Relaxed crystal structures

Sr7Pb3N2 (Pmna), relaxed in r2SCAN:
{"group": "Pmna", "cell": {"a": 10.426, "b": 18.278, "c": 7.483}, "sites": [["Sr", "4e", 0.2479, 0, 0], ["Sr", "8i", 0.253, 0.2006, 0.4995], ["Sr", "8i", 0.2607, 0.3998, 0.506], ["Sr", "4h", 0, 0.0977, 0.2549], ["Sr", "4h", 0, 0.2989, 0.7368], ["Pb", "4h", 0, 0.1028, 0.7503], ["Pb", "4h", 0, 0.3117, 0.2523], ["Pb", "4h", 0, 0.489, 0.2826], ["N", "4g", 0.25, 0.1048, 0.25], ["N", "4g", 0.25, 0.6896, 0.25]]}

Sr4SnN4 (C2/c), relaxed in r2SCAN:
{"group": "C2/c", "cell": {"a": 10.836, "b": 6.429, "c": 10.761, "beta": 109.8}, "sites": [["Sr", "8f", 0.1088, 0.0753, 0.145], ["Sr", "8f", 0.176, 0.4479, 0.5513], ["Sn", "4e", 0, 0.5711, 0.25], ["N", "8f", 0.0251, 0.2554, 0.9238], ["N", "8f", 0.1719, 0.378, 0.3095]]}

Ca4GeN4 (C2/c), relaxed in r2SCAN:
{"group": "C2/c", "cell": {"a": 10.076, "b": 5.965, "c": 9.836, "beta": 109.58}, "sites": [["Ca", "8f", 0.1086, 0.0747, 0.1446], ["Ca", "8f", 0.1731, 0.448, 0.5514], ["Ge", "4e", 0, 0.5718, 0.25], ["N", "8f", 0.0263, 0.2546, 0.9189], ["N", "8f", 0.1672, 0.3853, 0.303]]}

Sr4SnN4 (P21/c), relaxed in r2SCAN:
{"group": "P2_1/c", "cell": {"a": 10.018, "b": 6.515, "c": 12.048, "beta": 116.54}, "sites": [["Sr", "4e", 0.0449, 0.0788, 0.377], ["Sr", "4e", 0.1619, 0.0892, 0.1546], ["Sr", "4e", 0.3552, 0.6576, 0.2293], ["Sr", "4e", 0.4228, 0.2421, 0.4548], ["Sn", "4e", 0.2262, 0.638, 0.442], ["N", "4e", 0.0852, 0.7484, 0.5142], ["N", "4e", 0.1684, 0.0937, 0.8052], ["N", "4e", 0.3019, 0.6096, 0.877], ["N", "4e", 0.4041, 0.5139, 0.6086]]}

Sr4SnN4 (P-1), relaxed in HSEsol:
{"group": "P-1", "cell": {"a": 6.342, "b": 6.423, "c": 9.416, "alpha": 71.59, "beta": 79.45, "gamma": 67.97}, "sites": [["Sr", "2i", 0.2251, 0.4294, 0.327], ["Sr", "2i", 0.2296, 0.9572, 0.1091], ["Sr", "2i", 0.2606, 0.7721, 0.5217], ["Sr", "2i", 0.2734, 0.5092, 0.9321], ["Sn", "2i", 0.2841, 0.1514, 0.7442], ["N", "2i", 0.0214, 0.2983, 0.8929], ["N", "2i", 0.1013, 0.1711, 0.5758], ["N", "2i", 0.4842, 0.3678, 0.6931], ["N", "2i", 0.4921, 0.8218, 0.8638]]}
